Relaxed structures from a DFT study of these cases:
- tetrakis(dimethylamido)hafnium adsorbed on a full inhibitor layer of butanethiol (bound by BuSH + OH* → C4H9S* + H2O; 3.0 per nm²), less one molecule per cell, on hydroxylated monoclinic ZrO2(-111), with 4.5 bridging OH per nm²
- the reaction O-H* + Hf(NMe2)4 → O-Hf(NMe2)3* + HNMe2 (Hf(NMe2)4 = tetrakis(dimethylamido)hafnium) at a full inhibitor layer of butanethiol (bound by BuSH + OH* → C4H9S* + H2O; 3.0 per nm²), less one molecule per cell, on hydroxylated monoclinic ZrO2(-111), with 4.5 bridging OH per nm²
- the reaction [C4H9S]* + Hf(NMe2)4 → NMe2* + [C4H9S]Hf(NMe2)3 (Hf(NMe2)4 = tetrakis(dimethylamido)hafnium) at a full inhibitor layer of butanethiol (bound by BuSH + OH* → C4H9S* + H2O; 3.0 per nm²) on hydroxylated monoclinic ZrO2(-111), with 4.5 bridging OH per nm²
- the reaction O-H* + Hf(NMe2)4 → O-Hf(NMe2)3* + HNMe2 (Hf(NMe2)4 = tetrakis(dimethylamido)hafnium) at a full inhibitor layer of butanethiol (bound by BuSH + OH* → C4H9S* + H2O; 3.0 per nm²) on hydroxylated monoclinic ZrO2(-111), with 4.5 bridging OH per nm²
- tetrakis(dimethylamido)hafnium adsorbed on a full inhibitor layer of butanethiol (bound by BuSH + OH* → C4H9S* + H2O; 3.0 per nm²) on hydroxylated monoclinic ZrO2(-111), with 4.5 bridging OH per nm²
- the reaction [C4H9S]* + Hf(NMe2)4 → NMe2* + [C4H9S]Hf(NMe2)3 (Hf(NMe2)4 = tetrakis(dimethylamido)hafnium) at a full inhibitor layer of butanethiol (bound by BuSH + OH* → C4H9S* + H2O; 3.0 per nm²), less one molecule per cell, on hydroxylated monoclinic ZrO2(-111), with 4.5 bridging OH per nm²

They can include metastable forms and reference structures, such as a clean host or a free molecule. Learned potentials proposed many of the starting structures, and made any amorphous part.

A slab (C20H60HfN4O75S3Zr36), relaxed in r2SCAN+rVV10 with the first 45 atoms held:
199
Lattice="11.9703 0 0 -4.9808 11.1149 0 0 0 30" pbc="T T F"
H 0.136 2.003 6.001
H 6.455 5.707 6.001
H 0.808 9.414 6
H 7.439 2.711 6.131
H 1.79 6.416 6.131
H -3.862 10.115 6.135
O -0.314 2.757 6.399
O 6.005 6.461 6.4
O 0.357 10.167 6.4
O 7.946 3.331 6.665
O 2.297 7.037 6.664
O -3.355 10.739 6.665
O 10.665 0.424 7.316
O 5.014 4.129 7.315
O -0.636 7.834 7.316
O 4.149 0.677 7.63
O 8.146 0.699 7.563
Zr 9.684 2.355 7.648
O -1.501 4.382 7.631
O 2.496 4.404 7.561
Zr 4.033 6.059 7.648
O -3.155 8.109 7.562
O 4.819 8.087 7.63
Zr -1.617 9.764 7.648
Zr 3.741 2.632 8.046
Zr -1.91 6.337 8.046
Zr 4.411 10.042 8.046
Zr 6.226 0.108 8.101
Zr 0.575 3.813 8.1
Zr 6.894 7.518 8.101
O 1.751 2.014 8.175
O 8.07 5.719 8.178
O 2.42 9.424 8.178
Zr 0.501 0.4 8.405
Zr 6.821 4.106 8.405
Zr 1.17 7.811 8.405
O 5.89 2.14 8.743
O 0.24 5.845 8.743
O 6.559 9.55 8.743
O -0.659 2.231 9.026
O 5.661 5.936 9.027
O 0.01 9.641 9.027
O 8.57 3.07 9.241
O 2.919 6.775 9.241
O -2.731 10.48 9.241
O 3.803 3.01 9.992
O -1.848 6.733 9.969
O 4.465 10.411 9.989
O 6.684 0.196 10.325
O 1.035 3.888 10.306
O 7.342 7.61 10.314
O 0.249 0.319 10.541
O 6.557 4.013 10.546
O 0.913 7.723 10.547
Zr -0.09 5.731 10.833
Zr 6.227 9.444 10.842
Zr 5.554 2.039 10.864
O 4.246 0.469 11.025
O -1.405 4.163 11.01
O 4.917 7.873 11.056
Zr -0.275 2.334 11.16
Zr 6.037 6.042 11.187
Zr 0.398 9.744 11.176
Zr 8.623 3.549 11.251
Zr 2.97 7.255 11.282
Zr -2.674 10.972 11.263
O 9.738 1.727 11.407
O 4.09 5.431 11.43
O -1.555 9.145 11.434
Zr 8.424 0.154 11.585
Zr 2.782 3.854 11.578
Zr -2.881 7.574 11.552
O 8.106 5.572 11.847
O 1.801 1.872 11.886
O 2.469 9.267 11.887
O 7.303 1.996 12.12
O 1.65 5.681 12.081
O -4.001 9.422 12.103
O -1.16 6.561 12.39
O 5.239 10.334 12.433
O 4.557 2.922 12.476
O -0.19 2.817 13.164
O 6.084 6.47 13.221
O 0.475 10.286 13.174
O 8.968 3.645 13.431
O -2.334 11.088 13.447
O 3.323 7.323 13.494
O -3.216 7.464 13.643
O 8.08 0.035 13.669
O 2.475 3.791 13.688
Zr 1.521 1.787 14.039
Zr 7.863 5.464 13.992
O 0.869 7.591 14.039
Zr 2.188 9.166 14.037
Zr 7.74 2.055 14.299
O 6.579 3.875 14.313
Zr 2.06 5.783 14.276
Zr -1.094 6.998 14.316
Zr -3.536 9.482 14.3
O 0.281 0.18 14.369
Zr 4.572 3.342 14.441
Zr 5.26 10.679 14.374
O 9.798 1.527 14.746
Zr -1.298 3.617 14.742
O 0.138 5.2 14.711
O -1.499 8.967 14.743
O 5.802 1.524 14.795
O 6.518 8.899 14.821
Zr -0.614 11.042 14.753
Zr 5.082 7.297 14.897
O 4.015 9.152 15.036
O 3.322 1.804 15.098
O 4.031 5.342 15.077
O -2.329 5.497 15.091
O 0.391 2.632 15.72
O 6.844 6.247 15.659
O 1.088 10.038 15.694
H 0.099 1.968 16.354
H 7.351 6.647 16.37
H -0.253 7.751 16.419
H 1.126 9.578 16.537
S 8.982 2.934 16.694
H 5.608 4.323 16.679
S 1.992 7.039 16.725
S -2.435 10.327 16.683
H 4.539 2.883 16.972
H 11.721 0.075 17.229
H -0.183 6.117 17.162
C 0.228 7.127 17.187
H 5.234 9.652 17.249
H 1.88 1.459 17.278
N 4.933 7.544 17.347
C 5.238 3.617 17.428
H 1.635 4.196 17.441
H 3.541 9.162 17.354
H 7.49 4.603 17.559
H 9.153 5.165 17.556
H 7.017 7.971 17.646
C 4.544 8.922 17.696
C 1.796 0.483 17.761
H 6.096 3.018 17.761
C 8.511 4.312 17.791
C 0.365 0.127 18.14
H 6.513 6.301 18.062
C 6.206 7.346 18.064
H -2.176 7.774 18.073
H 0.126 4.283 18.354
H 0.106 8.889 18.428
C 1.222 4.173 18.455
N 4.602 4.312 18.522
C -0.069 7.809 18.514
H 7.347 10.224 18.548
Hf 3.533 6.065 18.58
H 2.413 0.522 18.664
H -0.46 2.05 18.67
H 4.6 9.07 18.779
H 9.633 0.44 18.925
H 1.399 3.166 18.855
C -1.517 7.557 18.922
C -0.278 1.082 19.144
H 6.111 7.644 19.117
H -1.628 6.491 19.151
H 3.821 2.494 19.293
C 8.631 3.915 19.256
N 1.811 5.181 19.302
H 0.6 7.421 19.284
H 8.171 2.931 19.404
H 9.69 3.796 19.517
C 4.384 3.381 19.621
C 10.381 0.559 19.712
H 2.522 8.543 19.84
H 6.895 4.951 19.948
H -1.875 9.463 19.87
H 0.43 1.266 19.961
H 5.343 3.027 20.031
H 8.345 5.929 19.975
C -1.943 8.4 20.114
C 7.964 4.923 20.185
H 5.544 10.705 20.197
N 3.887 7.015 20.331
H 3.821 3.848 20.431
H -2.974 8.19 20.406
H 9.973 1.25 20.453
H 0.108 5.411 20.544
C 1.188 5.182 20.6
C 3.133 8.201 20.681
H -1.303 8.211 20.98
H 3.792 9.036 20.961
H 1.267 4.196 21.09
H 5.239 5.646 21.167
H 1.657 5.918 21.255
C 4.707 6.561 21.431
H 2.456 8.02 21.53
C 8.17 4.591 21.655
H 5.46 7.314 21.711
H 7.779 3.598 21.89
H 9.233 4.596 21.912
H 7.668 5.31 22.305
H 4.104 6.356 22.329

A slab (C10H33NO75S2Zr36), relaxed in r2SCAN+rVV10 with the first 45 atoms held:
157
Lattice="11.9703 0 0 -4.9808 11.1149 0 0 0 30" pbc="T T F"
H 0.136 2.003 6.001
H 6.455 5.707 6.001
H 0.808 9.414 6
H 7.439 2.711 6.131
H 1.79 6.416 6.131
H -3.862 10.115 6.135
O -0.314 2.757 6.399
O 6.005 6.461 6.4
O 0.357 10.167 6.4
O 7.946 3.331 6.665
O 2.297 7.037 6.664
O -3.355 10.739 6.665
O 10.665 0.424 7.316
O 5.014 4.129 7.315
O -0.636 7.834 7.316
O 4.149 0.677 7.63
O 8.146 0.699 7.563
Zr 9.684 2.355 7.648
O -1.501 4.382 7.631
O 2.496 4.404 7.561
Zr 4.033 6.059 7.648
O -3.155 8.109 7.562
O 4.819 8.087 7.63
Zr -1.617 9.764 7.648
Zr 3.741 2.632 8.046
Zr -1.91 6.337 8.046
Zr 4.411 10.042 8.046
Zr 6.226 0.108 8.101
Zr 0.575 3.813 8.1
Zr 6.894 7.518 8.101
O 1.751 2.014 8.175
O 8.07 5.719 8.178
O 2.42 9.424 8.178
Zr 0.501 0.4 8.405
Zr 6.821 4.106 8.405
Zr 1.17 7.811 8.405
O 5.89 2.14 8.743
O 0.24 5.845 8.743
O 6.559 9.55 8.743
O -0.659 2.231 9.026
O 5.661 5.936 9.027
O 0.01 9.641 9.027
O 8.57 3.07 9.241
O 2.919 6.775 9.241
O -2.731 10.48 9.241
O 3.802 2.993 9.985
O -1.854 6.704 9.991
O 4.458 10.401 9.987
O 6.68 0.189 10.318
O 1.028 3.898 10.31
O 7.348 7.603 10.328
O 0.238 0.307 10.538
O 6.56 4.018 10.548
O 0.916 7.72 10.543
Zr -0.106 5.735 10.835
Zr 6.232 9.442 10.843
Zr 5.565 2.028 10.851
O -1.405 4.172 11.046
O 4.251 0.464 11.053
O 4.924 7.87 11.071
Zr -0.282 2.326 11.166
Zr 6.044 6.035 11.21
Zr 0.392 9.739 11.169
Zr 8.614 3.554 11.266
Zr 2.983 7.266 11.267
Zr -2.68 10.956 11.266
O 9.732 1.73 11.406
O 4.073 5.431 11.422
O -1.565 9.138 11.404
Zr 8.421 0.156 11.582
Zr 2.778 3.838 11.551
Zr -2.877 7.566 11.589
O 1.785 1.85 11.871
O 8.121 5.568 11.877
O 2.454 9.267 11.89
O 7.295 1.999 12.105
O 1.642 5.697 12.102
O -4.002 9.41 12.109
O 4.559 2.923 12.442
O -1.06 6.647 12.445
O 5.226 10.341 12.42
O -0.219 2.787 13.17
O 6.076 6.398 13.231
O 0.439 10.171 13.192
O 8.935 3.647 13.452
O 3.261 7.348 13.479
O -2.346 11.062 13.457
O 2.431 3.719 13.624
O 8.062 0.044 13.661
O -3.217 7.445 13.661
Zr 1.508 1.767 14.04
Zr 7.823 5.467 14.05
Zr 2.169 9.176 14.057
Zr 2.068 5.727 14.192
Zr 7.721 2.05 14.322
Zr -3.562 9.456 14.324
O 0.271 0.17 14.375
Zr 4.548 3.297 14.393
O 6.554 3.853 14.399
Zr -1.064 6.968 14.397
Zr 5.247 10.685 14.362
O 0.973 7.538 14.581
O 5.774 1.468 14.735
O 0.154 5.142 14.71
O 9.798 1.532 14.762
Zr -1.316 3.588 14.756
O -1.491 8.935 14.763
O 6.465 8.917 14.759
Zr -0.64 11.006 14.775
Zr 5.011 7.328 14.925
O 3.955 5.249 14.954
O 3.306 1.792 15.12
O -2.318 5.486 15.119
O 3.971 9.211 15.067
O 0.368 2.612 15.736
O 6.816 6.345 15.689
O 1.069 10.052 15.752
H 0.081 1.912 16.333
H 0.86 9.381 16.411
H 7.023 6.321 16.625
S 8.815 2.891 16.661
S -2.485 10.264 16.678
N 4.366 7.231 16.937
H 11.627 0.057 17.099
H 4.805 5.182 17.141
H 1.815 1.388 17.286
H 3.825 9.243 17.266
H 7.011 4.253 17.485
H 8.553 5.135 17.455
C 1.696 0.4 17.737
C 8.077 4.184 17.716
C 4.562 6.05 17.752
C 4.028 8.332 17.822
C 0.24 0.066 18.034
H 3.66 5.81 18.337
H 3.138 8.09 18.426
H 7.17 10.155 18.414
H 5.374 6.198 18.485
H 4.84 8.538 18.539
H 9.501 0.541 18.594
H -0.447 2.031 18.61
H 2.26 0.409 18.673
C -0.401 1.021 19.036
C 8.29 3.868 19.189
H 7.866 2.884 19.411
H 9.366 3.789 19.385
C 10.175 0.576 19.454
H 0.246 1.09 19.917
H 6.593 4.95 19.938
H 8.061 5.904 19.858
H 5.223 10.697 19.906
C 7.673 4.911 20.114
H 9.741 1.264 20.181
C 7.943 4.614 21.582
H 9.014 4.621 21.793
H 7.559 3.628 21.856
H 7.469 5.349 22.235

A molecule (C10H27HfN3S), relaxed in r2SCAN+rVV10:
42
C10H27HfN3S
C -4.31 0.148 -2.184
C -2.87 0.254 -1.702
C -2.059 1.26 -2.503
C -0.625 1.422 -2.02
S 0.409 -0.083 -2.294
H -4.825 1.108 -2.108
H -4.348 -0.164 -3.23
H -4.875 -0.58 -1.6
H -2.382 -0.722 -1.764
H -2.848 0.542 -0.644
H -2.048 0.97 -3.559
H -2.545 2.243 -2.45
H -0.636 1.698 -0.953
H -0.131 2.241 -2.545
Hf 0.933 -0.231 0.087
C 2.016 2.756 0.184
N 1.794 1.463 0.792
C 2.423 1.363 2.096
H 3.089 2.972 0.081
H 1.574 2.796 -0.812
H 1.578 3.566 0.784
H 2.268 0.369 2.529
H 2.007 2.096 2.803
H 3.508 1.535 2.042
C -1.466 -1.815 0.858
N -0.709 -0.626 1.198
C -1.276 0.077 2.326
H -1.04 -2.311 -0.022
H -2.513 -1.577 0.618
H -1.471 -2.542 1.682
H -0.679 0.958 2.566
H -2.303 0.411 2.116
H -1.32 -0.561 3.22
C 2.049 -3.042 1.043
N 2.206 -1.772 0.373
C 3.57 -1.559 -0.078
H 1.022 -3.169 1.39
H 2.289 -3.882 0.377
H 2.712 -3.122 1.917
H 3.878 -2.321 -0.806
H 3.67 -0.583 -0.567
H 4.284 -1.586 0.758
